Relaxed crystal structures

TcCl3 (R-3m), relaxed in r2SCAN+rVV10:
{"group": "R-3m", "cell": {"a": 10.191, "c": 19.998}, "sites": [["Tc", "18h", 0.0797, 0.9203, 0.2731], ["Cl", "18h", 0.1051, 0.8949, 0.1632], ["Cl", "18h", 0.1056, 0.8944, 0.3898], ["Cl", "18h", 0.1556, 0.8444, 0.7238]]}

TcCl4 (Pbca), relaxed in r2SCAN+rVV10:
{"group": "Pbca", "cell": {"a": 6.022, "b": 11.542, "c": 13.977}, "sites": [["Tc", "8c", 0.5963, 0.1286, 0.1783], ["Cl", "8c", 0.2705, 0.0123, 0.1915], ["Cl", "8c", 0.9224, 0.2446, 0.1917], ["Cl", "8c", 0.7466, 0.0089, 0.0695], ["Cl", "8c", 0.4459, 0.2483, 0.0697]]}

VTcCl6 (C2), relaxed in r2SCAN+rVV10:
{"group": "C2", "cell": {"a": 6.044, "b": 10.004, "c": 6.192, "beta": 108.65}, "sites": [["Tc", "2a", 0, 0.148, 0], ["V", "2a", 0, 0.8446, 0], ["Cl", "4c", 0.2418, -0.0042, 0.2599], ["Cl", "4c", 0.2413, 0.3211, 0.2285], ["Cl", "4c", 0.248, 0.6637, 0.2237]]}

VTcCl6 (C2), relaxed in HSE06+D3:
{"group": "C2", "cell": {"a": 5.998, "b": 9.958, "c": 6.165, "beta": 108.8}, "sites": [["Tc", "2a", 0, 0.151, 0], ["V", "2a", 0, 0.845, 0], ["Cl", "4c", 0.242, -0.0015, 0.259], ["Cl", "4c", 0.2406, 0.3229, 0.2302], ["Cl", "4c", 0.25, 0.6646, 0.2248]]}

NbTcCl6 (C2), relaxed in r2SCAN+rVV10:
{"group": "C2", "cell": {"a": 6.052, "b": 9.686, "c": 6.294, "beta": 107.21}, "sites": [["Tc", "2a", 0, 0.141, 0], ["Nb", "2a", 0, 0.8699, 0], ["Cl", "4c", 0.2536, 0.0052, 0.2733], ["Cl", "4c", 0.2367, 0.3315, 0.2233], ["Cl", "4c", 0.2387, 0.6727, 0.2242]]}

VTcCl6 (P31c), relaxed in r2SCAN+rVV10:
{"group": "P31c", "cell": {"a": 6.046, "c": 10.985}, "sites": [["Tc", "2b", "1/3", "2/3", 0.378], ["V", "2b", "1/3", "2/3", 0.1238], ["Cl", "6c", 0.3238, 0.345, 0.2531], ["Cl", "6c", 0.3378, 0.0062, 1.0006]]}

MoTcCl7 (C2/m), relaxed in r2SCAN+rVV10:
{"group": "C2/m", "cell": {"a": 6.117, "b": 23.209, "c": 6.154, "beta": 107.02}, "sites": [["Tc", "4g", 0, 0.0778, 0], ["Mo", "4g", 0, 0.2047, 0], ["Cl", "4i", 0.2189, 0, 0.2237], ["Cl", "8j", 0.2486, 0.1413, 0.2614], ["Cl", "8j", 0.7617, 0.075, 0.2273], ["Cl", "8j", 0.2349, 0.2832, 0.2271]]}

VTcBr2Cl4 (C2), relaxed in r2SCAN+rVV10:
{"group": "C2", "cell": {"a": 6.189, "b": 10.195, "c": 6.345, "beta": 108.23}, "sites": [["Tc", "2a", 0, 0.147, 0], ["V", "2a", 0, 0.8457, 0], ["Cl", "4c", 0.2342, -0.0041, 0.2524], ["Br", "4c", 0.2402, 0.3245, 0.245], ["Cl", "4c", 0.2449, 0.6658, 0.2115]]}

V2MoTc2Cl15 (C2), relaxed in r2SCAN+rVV10:
{"group": "C2", "cell": {"a": 6.055, "b": 49.831, "c": 6.214, "beta": 108.44}, "sites": [["Mo", "2a", 0, 0.0278, 0], ["Mo", "2a", 0, 0.9697, 0], ["Tc", "2a", 0, 0.229, 0], ["Tc", "2a", 0, 0.4293, 0], ["Tc", "2a", 0, 0.6289, 0], ["Tc", "2a", 0, 0.829, 0], ["V", "2a", 0, 0.1683, 0], ["V", "2a", 0, 0.3684, 0], ["V", "2a", 0, 0.5681, 0], ["V", "2a", 0, 0.7684, 0], ["Cl", "4c", 0.2541, 0.9981, 0.2729], ["Cl", "4c", 0.2408, 0.1986, 0.2588], ["Cl", "4c", 0.2418, 0.3989, 0.2571], ["Cl", "4c", 0.2402, 0.5985, 0.2586], ["Cl", "4c", 0.2408, 0.7987, 0.2588], ["Cl", "4c", 0.2409, 0.0637, 0.2266], ["Cl", "4c", 0.2416, 0.2638, 0.2277], ["Cl", "4c", 0.2402, 0.4643, 0.23], ["Cl", "4c", 0.2416, 0.6638, 0.2277], ["Cl", "4c", 0.2419, 0.8639, 0.228], ["Cl", "4c", 0.2496, 0.9323, 0.2268], ["Cl", "4c", 0.2465, 0.1322, 0.2222], ["Cl", "4c", 0.2469, 0.3324, 0.2224], ["Cl", "4c", 0.2409, 0.532, 0.227], ["Cl", "4c", 0.2466, 0.7323, 0.2223]]}

VTcCl6 (P31m), relaxed in r2SCAN+rVV10:
{"group": "P31m", "cell": {"a": 6.131, "c": 5.807}, "sites": [["Tc", "1a", 0, 0, 0.2325], ["V", "1a", 0, 0, 0.7583], ["Cl", "3c", 0.3157, 0, -0.0019], ["Cl", "3c", 0.6963, 0, 0.488]]}

VTcCl6 (P1), relaxed in r2SCAN+rVV10:
{"group": "P1", "cell": {"a": 5.861, "b": 5.867, "c": 6.748, "alpha": 115.26, "beta": 64.55, "gamma": 118.54}, "sites": [["Tc", "1a", 0.852, 0.148, 0], ["V", "1a", 0.1665, 0.8331, 0.0006], ["Cl", "1a", 0.0829, 0.2344, 0.2519], ["Cl", "1a", 0.9346, 0.7499, 0.7482], ["Cl", "1a", 0.768, 0.5585, 0.2324], ["Cl", "1a", 0.5952, 0.0742, 0.7671], ["Cl", "1a", 0.4394, 0.9087, 0.2306], ["Cl", "1a", 0.2452, 0.4078, 0.77]]}
